Relaxed point defects in Cd5Sn3Ge2N10 (Pna21)

Each is one defect in a periodic cell, named by the atoms that it adds and removes. Nearby atoms may have rearranged, and its site needn't be the most stable one. Unless it was free, the lattice is the bulk crystal's, which may come from another functional.

Cd in place of one Sn atom (Cd41Ge16N80Sn23, charge -1, atomic moments summing to 0.8 μB), relaxed in r2SCAN:
160
Lattice="0 7.0537 -5.6118 0 7.0537 5.6118 29.4611 0 0" pbc="T T T"
N 6.223 7.838 -3.733
N 12.116 7.833 -3.719
N 18.043 7.697 -3.555
N 0.407 7.849 -3.564
N 0.771 4.505 -3.361
N 12.375 4.558 -3.364
N 18.209 4.639 -3.364
N 24.045 4.577 -3.363
N 21.353 6.022 -3.363
N 27.123 6.011 -3.392
N 15.472 6.077 -3.354
N 23.891 7.703 -3.411
N 6.628 4.545 -3.347
N 3.509 5.95 -3.348
N 9.32 5.99 -3.339
Cd 26.032 7.931 -2.865
Cd 23.012 9.651 -2.857
Ge 2.554 4.414 -2.798
Ge 8.412 4.433 -2.793
Sn 14.34 4.449 -2.78
Sn 20.202 4.405 -2.831
Sn 26.024 4.375 -2.818
Ge 23.149 6.148 -2.788
Sn 29.073 6.132 -2.803
Sn 5.479 6.173 -2.796
Sn 11.293 6.202 -2.79
Ge 17.272 6.173 -2.803
Cd 14.218 7.888 -2.798
Cd 20.221 7.89 -2.836
Cd 2.515 7.955 -2.823
Cd 8.292 7.97 -2.808
Cd 5.473 9.736 -2.8
Cd 11.311 9.711 -2.795
Cd 17.259 9.688 -2.82
Cd 28.951 9.751 -2.822
N 2.651 4.318 -0.926
N 8.519 4.312 -0.926
N 23.233 6.201 -0.908
N 17.319 6.287 -0.929
N 2.628 11.363 -0.919
N 8.518 11.365 -0.926
N 20.227 4.177 -0.776
N 26.169 4.166 -0.764
N 29.086 6.269 -0.762
N 20.284 11.223 -0.762
N 26.137 11.226 -0.769
N 22.733 2.58 -0.652
N 14.328 4.323 -0.738
N 5.581 6.416 -0.742
N 11.396 6.416 -0.736
N 14.329 11.374 -0.739
N 2.375 1.033 -0.569
N 20.111 1.055 -0.563
N 26.144 1.114 -0.62
N 17.061 2.489 -0.571
N 28.803 2.606 -0.554
N 2.356 8.091 -0.568
N 20.13 8.118 -0.576
N 25.976 8.16 -0.571
N 17.072 9.547 -0.567
N 22.829 9.556 -0.563
N 28.713 9.612 -0.565
N 8.112 1.017 -0.541
N 13.966 0.974 -0.543
N 11.23 2.417 -0.531
N 5.422 2.463 -0.535
N 13.968 8.032 -0.543
N 8.112 8.072 -0.541
N 5.417 9.517 -0.537
N 11.23 9.472 -0.532
Sn 23.986 7.914 -0.053
Sn 18.156 0.849 0.002
Sn 0.399 0.932 0.004
Ge 6.322 0.906 0.011
Ge 12.18 0.882 0.018
Cd 24.049 0.883 0.01
Sn 9.251 2.646 0.013
Sn 15.111 2.602 0.025
Ge 20.991 2.634 -0.025
Ge 26.982 2.633 -0.029
Sn 3.441 2.679 0.008
Cd 24.018 4.298 -0.033
Cd 0.55 4.4 0.006
Cd 6.435 4.443 -0.004
Cd 12.208 4.424 -0.006
Cd 18.12 4.404 -0.001
Cd 21.153 6.131 -0.05
Cd 3.422 6.198 0.006
Cd 9.252 6.209 0.011
Cd 15.245 6.221 0.001
Cd 26.942 6.164 -0.038
Ge 12.181 7.938 0.019
Sn 18.172 7.908 -0.001
Sn 0.383 7.987 0.012
Ge 6.322 7.962 0.01
Sn 3.438 9.73 0.009
Sn 9.252 9.7 0.013
Sn 15.12 9.658 0.025
Ge 21.042 9.675 -0.021
Ge 26.908 9.701 -0.013
Cd 0.512 11.416 -0.003
Cd 23.981 11.445 -0.022
Cd 6.434 11.494 -0.004
Cd 12.21 11.477 -0.006
Cd 18.162 11.457 -0.016
Cd 3.418 13.242 0.003
Cd 21.226 13.219 -0.024
Cd 26.931 13.231 -0.038
Cd 9.252 13.261 0.011
Cd 15.245 13.27 0.003
N 20.902 2.746 1.844
N 20.91 9.786 1.843
N 26.895 2.757 1.855
N 6.223 7.838 1.878
N 12.116 7.833 1.893
N 26.861 9.807 1.857
N 23.884 7.668 2
N 15.115 2.73 2.067
N 3.341 2.895 2.062
N 9.163 2.889 2.067
N 18.047 7.696 2.055
N 0.397 7.853 2.052
N 15.115 9.783 2.067
N 3.344 9.944 2.062
N 9.163 9.942 2.067
N 12.375 4.558 2.247
N 24.052 4.557 2.209
N 21.329 6.024 2.191
N 27.114 6.013 2.21
N 0.77 4.517 2.261
N 6.628 4.545 2.264
N 18.209 4.637 2.259
N 3.508 5.951 2.268
N 9.32 5.99 2.273
N 15.471 6.077 2.256
Cd 23.025 9.622 2.745
Ge 2.552 4.417 2.819
Ge 8.412 4.433 2.818
Sn 14.34 4.449 2.831
Sn 20.205 4.413 2.798
Sn 26.025 4.368 2.782
Ge 23.128 6.117 2.755
Sn 29.06 6.137 2.819
Sn 5.48 6.174 2.816
Sn 11.293 6.202 2.821
Ge 17.271 6.174 2.809
Cd 14.217 7.889 2.813
Cd 20.221 7.884 2.792
Cd 26.013 7.926 2.798
Cd 2.508 7.954 2.79
Cd 8.293 7.97 2.804
Cd 5.474 9.735 2.815
Cd 11.311 9.711 2.818
Cd 17.26 9.69 2.787
Cd 28.931 9.749 2.799
N 23.194 6.197 4.587
N 17.316 6.278 4.683
N 29.103 6.258 4.858
N 5.581 6.414 4.87
N 11.395 6.414 4.876

Ge in place of one N atom (Cd40Ge17N79Sn24, charge +1), relaxed in r2SCAN:
160
Lattice="0 7.0537 -5.6118 0 7.0537 5.6118 29.4611 0 0" pbc="T T T"
N 6.182 7.827 -3.755
N 12.097 7.808 -3.713
N 23.884 7.704 -3.579
N 0.387 7.856 -3.576
N 0.745 4.504 -3.38
N 6.595 4.533 -3.366
N 12.293 4.529 -3.364
N 24.071 4.587 -3.386
N 3.478 5.94 -3.366
N 9.276 5.98 -3.354
N 21.367 6.027 -3.393
N 27.115 6.025 -3.398
Ge 18.128 8.04 -3.36
N 18.22 4.607 -3.296
N 15.411 5.994 -3.306
Cd 23.143 9.736 -2.857
Ge 2.536 4.406 -2.815
Ge 8.376 4.418 -2.808
Sn 20.211 4.409 -2.79
Sn 26.054 4.377 -2.825
Ge 23.187 6.134 -2.836
Sn 29.083 6.137 -2.81
Sn 5.453 6.161 -2.815
Sn 11.235 6.188 -2.79
Cd 2.517 7.946 -2.842
Cd 14.173 7.863 -2.802
Cd 26.066 7.927 -2.835
Cd 8.245 7.957 -2.822
Cd 5.452 9.725 -2.818
Cd 11.25 9.674 -2.791
Cd 28.957 9.749 -2.83
Sn 14.225 4.394 -2.74
Ge 17.16 6.025 -2.647
Cd 20.684 7.977 -2.649
Cd 17.101 10.175 -2.538
N 23.24 6.286 -0.971
N 2.599 4.3 -0.943
N 8.497 4.293 -0.943
N 2.599 11.353 -0.943
N 8.495 11.352 -0.943
N 26.146 4.173 -0.772
N 17.252 6.189 -0.778
N 29.07 6.261 -0.77
N 5.551 6.401 -0.763
N 20.276 11.23 -0.762
N 26.135 11.223 -0.768
N 20.218 1.086 -0.692
N 17.033 2.523 -0.687
N 20.312 4.17 -0.747
N 14.267 4.289 -0.7
N 11.362 6.388 -0.737
N 14.315 11.367 -0.735
N 2.348 1.027 -0.59
N 8.08 0.997 -0.559
N 25.983 1.11 -0.573
N 5.396 2.453 -0.559
N 22.882 2.526 -0.572
N 28.713 2.552 -0.576
N 13.924 8.01 -0.555
N 2.348 8.081 -0.592
N 8.08 8.055 -0.558
N 25.963 8.169 -0.576
N 5.396 9.508 -0.558
N 22.819 9.559 -0.598
N 28.707 9.603 -0.579
N 13.967 0.944 -0.5
N 11.2 2.382 -0.535
N 20.145 8.108 -0.486
N 11.198 9.452 -0.529
N 17.028 9.588 -0.401
Sn 18.213 0.9 -0.243
Cd 21.183 13.22 -0.059
Sn 0.393 0.924 -0.004
Ge 6.29 0.892 -0.009
Ge 12.155 0.859 0.025
Sn 24.016 0.888 -0.025
Sn 9.212 2.624 0
Sn 15.107 2.586 0.02
Ge 21.095 2.62 -0.05
Ge 26.93 2.649 -0.019
Sn 3.425 2.672 -0.011
Cd 18.158 4.321 0.016
Cd 0.517 4.366 -0.022
Cd 6.412 4.431 -0.023
Cd 12.128 4.391 0
Cd 24.025 4.395 -0.031
Cd 21.201 6.104 0.006
Cd 3.405 6.177 -0.016
Cd 9.204 6.193 0
Cd 15.135 6.197 0.038
Cd 26.959 6.168 -0.041
Ge 6.29 7.947 -0.008
Ge 12.13 7.911 0.017
Sn 18.129 7.892 -0.024
Sn 23.995 7.946 -0.025
Sn 0.392 7.978 -0.006
Sn 3.424 9.725 -0.011
Sn 9.209 9.685 0.001
Ge 21.052 9.709 0.004
Ge 26.924 9.7 -0.02
Cd 0.516 11.416 -0.022
Cd 24.005 11.424 -0.034
Cd 6.411 11.487 -0.021
Cd 12.162 11.458 -0.006
Cd 3.405 13.23 -0.016
Cd 9.217 13.247 -0.002
Cd 15.25 13.245 0.031
Cd 26.962 13.214 -0.038
Sn 15.022 9.634 0.065
Cd 18.166 11.528 0.061
N 21.026 2.772 1.829
N 26.851 2.751 1.854
N 6.185 7.826 1.858
N 12.087 7.8 1.892
N 20.977 9.838 1.857
N 26.857 9.802 1.852
N 3.313 2.883 2.041
N 18.055 7.737 2.037
N 23.899 7.71 2.028
N 0.395 7.86 2.034
N 3.314 9.939 2.041
N 15.144 2.708 2.083
N 9.129 2.871 2.052
N 15.011 9.743 2.098
N 9.119 9.925 2.052
N 0.748 4.503 2.232
N 6.598 4.531 2.243
N 24.098 4.629 2.226
N 18.284 4.749 2.215
N 3.481 5.939 2.245
N 21.388 6.019 2.247
N 27.131 6.034 2.21
N 12.328 4.524 2.25
N 9.285 5.973 2.26
N 15.448 6.052 2.268
Cd 20.241 7.897 2.678
Cd 17.165 9.689 2.686
Ge 2.538 4.405 2.797
Ge 8.378 4.415 2.804
Sn 14.272 4.439 2.836
Sn 20.232 4.41 2.794
Sn 26.07 4.392 2.791
Sn 29.093 6.141 2.802
Sn 5.456 6.159 2.796
Sn 11.244 6.18 2.822
Ge 17.252 6.224 2.76
Ge 23.175 6.165 2.791
Cd 2.522 7.947 2.772
Cd 26.066 7.928 2.776
Cd 8.249 7.953 2.789
Cd 5.453 9.724 2.793
Cd 11.241 9.669 2.812
Cd 23.056 9.673 2.777
Cd 28.958 9.748 2.784
Cd 14.147 7.844 2.855
N 17.315 6.273 4.627
N 23.263 6.277 4.657
N 29.074 6.259 4.842
N 5.55 6.401 4.849
N 11.381 6.393 4.874

Ge in place of one N atom (Cd40Ge17N79Sn24, charge +3), loosely relaxed in r2SCAN:
160
Lattice="0 7.0537 -5.6118 0 7.0537 5.6118 29.4611 0 0" pbc="T T T"
N 6.21 7.841 -3.746
N 23.893 7.703 -3.615
N 0.381 7.853 -3.624
N 12.131 7.892 -3.588
N 27.11 6.02 -3.45
N 18.049 7.71 -3.537
N 0.752 4.504 -3.422
N 18.257 4.612 -3.366
N 24.051 4.592 -3.415
N 3.489 5.949 -3.391
N 21.366 6.048 -3.401
N 15.045 9.773 -3.384
N 6.62 4.542 -3.343
N 9.284 6.008 -3.314
N 15.517 6.056 -3.231
N 12.363 4.556 -3.148
Sn 26.038 4.378 -2.872
Sn 29.069 6.132 -2.859
Ge 23.175 6.155 -2.859
Cd 26.065 7.924 -2.876
Cd 2.481 7.957 -2.876
Cd 23.064 9.672 -2.877
Cd 28.936 9.747 -2.879
Ge 2.527 4.414 -2.843
Ge 8.378 4.444 -2.761
Sn 20.277 4.407 -2.846
Sn 5.439 6.175 -2.815
Sn 11.218 6.241 -2.753
Ge 17.368 6.153 -2.796
Cd 20.266 7.9 -2.815
Cd 8.217 7.993 -2.786
Cd 5.41 9.737 -2.82
Cd 17.278 9.69 -2.77
Cd 11.246 9.79 -2.778
Sn 14.377 4.425 -2.718
Cd 14.236 7.805 -2.654
N 2.609 4.318 -0.972
N 23.266 6.28 -0.995
N 2.612 11.372 -0.972
N 8.535 4.333 -0.899
N 17.608 6.243 -0.936
N 8.448 11.423 -0.907
N 20.392 4.147 -0.801
N 26.136 4.166 -0.82
N 29.071 6.257 -0.82
N 5.57 6.415 -0.764
N 20.295 11.217 -0.769
N 26.14 11.223 -0.822
N 14.359 4.197 -0.676
N 11.3 6.479 -0.69
N 2.342 1.039 -0.626
N 20.153 1.053 -0.572
N 25.987 1.102 -0.623
N 5.393 2.474 -0.561
N 22.869 2.49 -0.598
N 28.709 2.558 -0.626
N 2.342 8.087 -0.628
N 20.177 8.129 -0.561
N 25.979 8.163 -0.619
N 5.39 9.523 -0.558
N 22.855 9.573 -0.609
N 28.709 9.61 -0.627
N 14.272 11.312 -0.61
N 8.081 1.041 -0.536
N 11.22 2.406 -0.455
N 17.073 2.48 -0.484
N 8.083 8.095 -0.529
N 17.056 9.502 -0.533
N 11.13 9.632 -0.496
N 13.978 0.894 -0.352
N 13.845 7.96 -0.344
Cd 12.139 4.387 -0.242
Sn 0.371 0.927 -0.052
Sn 24.029 0.869 -0.056
Ge 26.921 2.646 -0.067
Cd 0.495 4.367 -0.063
Cd 24.021 4.375 -0.068
Cd 26.951 6.155 -0.09
Sn 24.016 7.946 -0.06
Sn 0.369 7.978 -0.053
Ge 26.921 9.702 -0.066
Cd 0.496 11.419 -0.063
Cd 24.028 11.433 -0.064
Cd 26.96 13.206 -0.089
Sn 18.219 0.833 0.027
Ge 6.265 0.919 -0.001
Ge 21.113 2.596 -0.029
Sn 3.395 2.684 -0.034
Sn 9.185 2.657 0.046
Cd 18.394 4.277 0.036
Cd 6.364 4.441 -0.024
Cd 15.873 5.611 0.044
Cd 21.242 6.142 -0.05
Cd 3.371 6.192 -0.039
Sn 18.253 7.929 0.049
Ge 6.264 7.966 -0.002
Ge 11.946 8.087 -0.015
Sn 3.39 9.733 -0.035
Ge 21.098 9.683 -0.029
Sn 9.102 9.768 0.048
Cd 18.198 11.425 -0.008
Cd 6.314 11.512 0.003
Cd 21.233 13.183 -0.047
Cd 3.362 13.25 -0.034
Ge 12.168 0.886 0.141
Cd 9.129 6.23 0.081
Sn 15.135 9.593 0.103
Cd 15.3 13.178 0.119
Cd 9.132 13.291 0.061
Sn 15.146 2.507 0.187
Cd 12.18 11.533 0.206
Ge 13.579 6.445 0.964
N 20.924 2.739 1.832
N 26.846 2.747 1.805
N 20.95 9.783 1.834
N 26.846 9.802 1.805
N 12.179 7.666 1.908
N 6.214 7.834 1.865
N 3.319 2.896 2.017
N 23.885 7.699 1.992
N 0.377 7.853 1.987
N 3.321 9.947 2.016
N 9.174 2.928 2.103
N 18.027 7.701 2.096
N 15.142 9.761 2.13
N 9.179 9.953 2.102
N 0.748 4.503 2.19
N 6.6 4.554 2.241
N 24.048 4.591 2.192
N 3.477 5.953 2.218
N 21.353 6.034 2.212
N 27.107 6.019 2.16
N 18.204 4.633 2.28
N 9.315 5.999 2.329
N 15.408 6.044 2.297
Sn 26.034 4.377 2.737
Ge 23.168 6.15 2.749
Cd 26.06 7.923 2.729
Cd 2.475 7.96 2.738
Cd 23.076 9.67 2.745
Cd 28.936 9.749 2.733
Ge 2.523 4.415 2.768
Sn 20.25 4.407 2.795
Ge 8.341 4.453 2.845
Sn 29.065 6.132 2.752
Sn 5.424 6.179 2.796
Cd 20.276 7.897 2.792
Cd 8.217 7.996 2.827
Cd 5.414 9.734 2.789
Ge 17.304 6.175 2.865
Cd 11.258 9.643 2.865
Cd 17.32 9.706 2.859
Sn 14.156 4.398 2.963
Sn 11.246 6.047 2.99
Cd 14.358 8.008 3.126
N 23.256 6.272 4.614
N 17.303 6.272 4.727
N 29.078 6.257 4.791
N 5.556 6.427 4.847
N 11.359 6.426 5.021

Ge in place of one N atom (Cd40Ge17N79Sn24, charge -1), loosely relaxed in r2SCAN:
160
Lattice="0 7.0537 -5.6118 0 7.0537 5.6118 29.4611 0 0" pbc="T T T"
N 6.143 7.849 -3.756
N 12.139 7.776 -3.811
N 18.155 7.672 -3.552
N 12.425 4.522 -3.461
N 23.919 7.703 -3.532
N 0.383 7.865 -3.534
N 6.579 4.57 -3.377
N 9.286 5.987 -3.412
N 27.114 6.034 -3.351
N 15.532 6.119 -3.394
N 0.729 4.516 -3.344
N 18.255 4.634 -3.348
N 24.076 4.6 -3.33
N 3.454 5.958 -3.35
N 21.393 6.035 -3.337
Sn 14.415 4.445 -2.91
Sn 11.292 6.153 -2.947
Cd 14.203 7.952 -2.863
Ge 2.521 4.425 -2.79
Sn 20.225 4.419 -2.791
Sn 26.04 4.389 -2.775
Ge 8.373 4.457 -2.825
Sn 29.071 6.148 -2.766
Sn 5.436 6.185 -2.811
Ge 17.311 6.182 -2.804
Ge 23.171 6.156 -2.781
Cd 8.227 7.935 -2.842
Cd 20.264 7.908 -2.794
Cd 26.056 7.939 -2.781
Cd 2.516 7.969 -2.811
Cd 17.381 9.671 -2.815
Cd 23.056 9.676 -2.792
Cd 5.464 9.757 -2.816
Cd 28.952 9.76 -2.785
Cd 11.034 9.371 -2.686
N 8.485 4.335 -0.962
N 8.469 11.369 -0.973
N 2.584 4.32 -0.918
N 14.441 4.329 -0.876
N 17.383 6.279 -0.928
N 23.283 6.282 -0.916
N 11.362 6.467 -0.902
N 2.586 11.373 -0.917
N 5.525 6.428 -0.762
N 11.166 2.367 -0.714
N 20.336 4.181 -0.735
N 26.147 4.181 -0.721
N 29.067 6.276 -0.726
N 20.342 11.234 -0.732
N 26.147 11.235 -0.72
N 14.482 11.391 -0.717
N 8.061 1.042 -0.561
N 13.975 1.013 -0.585
N 2.338 1.05 -0.561
N 5.382 2.489 -0.552
N 17.12 2.488 -0.589
N 13.974 8.022 -0.597
N 2.339 8.102 -0.561
N 8.061 8.07 -0.574
N 5.384 9.538 -0.559
N 17.145 9.533 -0.573
N 20.193 1.079 -0.528
N 25.982 1.122 -0.52
N 22.874 2.523 -0.532
N 28.711 2.564 -0.531
N 20.197 8.125 -0.538
N 25.983 8.176 -0.522
N 11.176 9.453 -0.461
N 22.873 9.575 -0.531
N 28.711 9.619 -0.532
Cd 12.233 4.426 -0.42
Cd 12.268 11.464 -0.189
Ge 12.163 0.907 -0.059
Cd 9.227 13.28 -0.065
Sn 0.388 0.938 0.038
Ge 6.288 0.929 -0.007
Sn 18.209 0.866 0.012
Sn 24.003 0.895 0.028
Sn 15.143 2.631 0.001
Ge 21.083 2.638 0.017
Sn 3.422 2.695 0.011
Sn 9.25 2.663 -0.04
Ge 26.924 2.658 0.031
Cd 0.509 4.379 0.017
Cd 18.159 4.393 0
Cd 24.001 4.386 0.026
Cd 6.436 4.466 -0.021
Cd 21.194 6.148 0.007
Cd 3.403 6.196 0.007
Cd 9.286 6.22 -0.022
Cd 15.249 6.208 -0.025
Cd 26.946 6.173 0.011
Ge 12.177 7.912 -0.024
Sn 18.217 7.897 0.007
Sn 24.004 7.948 0.027
Sn 0.388 7.993 0.038
Ge 6.281 7.972 -0.015
Sn 15.165 9.616 -0.013
Sn 3.425 9.746 0.009
Sn 9.19 9.709 -0.006
Ge 21.082 9.688 0.018
Ge 26.925 9.712 0.03
Cd 0.511 11.433 0.016
Cd 23.999 11.439 0.025
Cd 6.417 11.525 -0.033
Cd 18.163 11.453 0.001
Cd 21.189 13.206 0.011
Cd 26.946 13.226 0.011
Cd 3.406 13.252 0
Cd 15.286 13.342 -0.032
N 12.122 7.844 1.843
N 6.125 7.873 1.846
N 21.001 2.759 1.884
N 26.864 2.76 1.903
N 20.997 9.821 1.883
N 26.863 9.816 1.903
N 15.323 2.703 2.041
N 8.997 2.876 2.001
Ge 12.264 4.219 2.025
N 15.169 9.732 2.023
N 9.085 9.961 2.036
N 3.3 2.903 2.063
N 18.172 7.72 2.061
N 23.928 7.709 2.081
N 0.384 7.866 2.078
N 3.295 9.96 2.061
N 6.559 4.568 2.239
N 9.178 6.074 2.243
N 15.62 6.12 2.228
N 0.736 4.516 2.269
N 24.079 4.601 2.284
N 18.31 4.655 2.257
N 3.459 5.962 2.267
N 21.409 6.049 2.271
N 27.118 6.033 2.261
Cd 11.274 9.71 2.653
Ge 2.53 4.425 2.822
Sn 20.265 4.423 2.825
Sn 26.044 4.388 2.837
Ge 8.361 4.464 2.771
Sn 14.54 4.455 2.828
Sn 29.076 6.147 2.845
Sn 5.446 6.198 2.797
Ge 17.38 6.206 2.808
Ge 23.182 6.163 2.831
Sn 11.196 6.258 2.789
Cd 14.202 7.851 2.77
Cd 20.274 7.921 2.826
Cd 26.063 7.94 2.832
Cd 2.517 7.969 2.8
Cd 8.21 8.018 2.789
Cd 17.272 9.676 2.782
Cd 23.051 9.681 2.817
Cd 5.449 9.768 2.803
Cd 28.95 9.759 2.828
N 17.418 6.288 4.682
N 23.282 6.284 4.697
N 5.529 6.441 4.849
N 29.067 6.275 4.885
N 11.365 6.427 4.858

Ge in place of one N atom (Cd40Ge17N79Sn24, charge +2, atomic moments summing to 0.7 μB), loosely relaxed in r2SCAN:
160
Lattice="0 7.0537 -5.6118 0 7.0537 5.6118 29.4611 0 0" pbc="T T T"
N 6.184 7.825 -3.762
N 12.105 7.811 -3.713
N 23.875 7.706 -3.578
N 0.387 7.854 -3.584
N 0.744 4.5 -3.389
N 6.598 4.53 -3.373
N 12.297 4.54 -3.369
N 24.073 4.581 -3.386
N 3.478 5.937 -3.375
N 9.276 5.983 -3.359
N 21.375 6.016 -3.391
N 27.114 6.024 -3.404
Ge 18.142 8.007 -3.373
N 18.233 4.634 -3.293
N 15.439 6.019 -3.296
Cd 23.133 9.727 -2.854
Ge 2.536 4.403 -2.823
Ge 8.375 4.42 -2.811
Sn 20.231 4.404 -2.779
Sn 26.063 4.373 -2.828
Ge 23.201 6.13 -2.833
Sn 29.085 6.135 -2.818
Sn 5.452 6.159 -2.822
Sn 11.227 6.197 -2.789
Cd 2.518 7.944 -2.85
Cd 14.161 7.88 -2.797
Cd 26.073 7.923 -2.838
Cd 8.238 7.96 -2.827
Cd 5.451 9.723 -2.825
Cd 11.241 9.676 -2.793
Cd 28.961 9.746 -2.837
Sn 14.217 4.412 -2.74
Ge 17.147 5.977 -2.573
Cd 20.695 7.948 -2.635
Cd 17.081 10.16 -2.533
N 23.237 6.286 -0.969
N 2.599 4.298 -0.95
N 8.504 4.296 -0.946
N 2.599 11.351 -0.95
N 8.501 11.355 -0.947
N 26.145 4.169 -0.776
N 29.07 6.259 -0.779
N 5.555 6.398 -0.77
N 26.132 11.22 -0.771
N 20.217 1.08 -0.683
N 17.034 2.551 -0.694
N 20.303 4.167 -0.736
N 14.27 4.306 -0.704
N 17.244 6.19 -0.731
N 11.367 6.392 -0.737
N 20.268 11.228 -0.749
N 14.321 11.376 -0.728
N 2.35 1.025 -0.599
N 8.084 0.997 -0.564
N 25.981 1.108 -0.577
N 5.4 2.452 -0.566
N 22.875 2.528 -0.557
N 28.712 2.55 -0.584
N 13.925 8.016 -0.552
N 2.35 8.079 -0.6
N 8.082 8.055 -0.563
N 25.963 8.166 -0.58
N 5.399 9.507 -0.565
N 22.815 9.557 -0.596
N 28.706 9.602 -0.586
N 13.974 0.956 -0.497
N 11.205 2.387 -0.538
N 20.14 8.106 -0.484
N 11.2 9.456 -0.531
N 17.032 9.582 -0.401
Sn 18.214 0.929 -0.264
Cd 21.193 13.215 -0.053
Sn 0.395 0.922 -0.013
Ge 6.291 0.891 -0.015
Ge 12.155 0.865 0.026
Sn 24.022 0.886 -0.024
Sn 9.21 2.625 -0.004
Sn 15.104 2.602 0.018
Ge 21.092 2.616 -0.047
Ge 26.933 2.646 -0.022
Sn 3.428 2.671 -0.018
Cd 18.17 4.319 0.05
Cd 0.52 4.365 -0.03
Cd 6.411 4.429 -0.029
Cd 12.116 4.394 0
Cd 24.038 4.396 -0.032
Cd 21.216 6.099 0.012
Cd 3.408 6.175 -0.024
Cd 9.197 6.194 -0.001
Cd 26.966 6.165 -0.045
Ge 6.289 7.945 -0.015
Ge 12.125 7.917 0.018
Sn 18.137 7.894 0.007
Sn 24.002 7.946 -0.024
Sn 0.395 7.977 -0.014
Sn 3.427 9.724 -0.018
Sn 9.205 9.686 -0.003
Ge 21.056 9.709 0.01
Ge 26.926 9.697 -0.024
Cd 0.519 11.415 -0.03
Cd 24.014 11.424 -0.034
Cd 6.41 11.485 -0.027
Cd 12.15 11.46 -0.011
Cd 3.408 13.228 -0.023
Cd 9.213 13.248 -0.005
Cd 26.968 13.21 -0.044
Cd 15.238 13.257 0.033
Cd 15.109 6.21 0.065
Sn 15.015 9.64 0.066
Cd 18.166 11.532 0.061
N 20.966 2.745 1.838
N 26.847 2.745 1.849
N 26.853 9.795 1.848
N 6.188 7.824 1.851
N 12.096 7.806 1.893
N 20.972 9.828 1.863
N 3.315 2.881 2.034
N 9.132 2.872 2.048
N 23.89 7.706 2.029
N 0.391 7.856 2.026
N 3.314 9.935 2.034
N 9.125 9.927 2.049
N 15.14 2.722 2.081
N 18.065 7.733 2.064
N 15.025 9.767 2.099
N 0.745 4.5 2.223
N 6.601 4.529 2.237
N 12.327 4.529 2.249
N 24.086 4.616 2.228
N 18.271 4.737 2.246
N 3.48 5.936 2.237
N 21.386 6.007 2.249
N 27.123 6.028 2.204
N 9.287 5.976 2.256
N 15.445 6.064 2.287
Cd 20.264 7.889 2.686
Cd 17.165 9.694 2.681
Ge 2.537 4.402 2.789
Ge 8.378 4.416 2.8
Sn 20.231 4.412 2.813
Sn 26.07 4.384 2.788
Sn 14.26 4.451 2.843
Sn 29.091 6.137 2.794
Sn 5.455 6.157 2.789
Sn 11.24 6.187 2.822
Ge 17.241 6.225 2.782
Ge 23.179 6.159 2.795
Cd 2.521 7.944 2.763
Cd 26.072 7.923 2.774
Cd 8.242 7.956 2.785
Cd 5.451 9.722 2.786
Cd 11.233 9.673 2.811
Cd 23.07 9.671 2.784
Cd 28.963 9.745 2.777
Cd 14.139 7.864 2.86
N 17.315 6.286 4.651
N 23.257 6.277 4.66
N 29.073 6.257 4.834
N 5.554 6.398 4.841
N 11.39 6.397 4.872
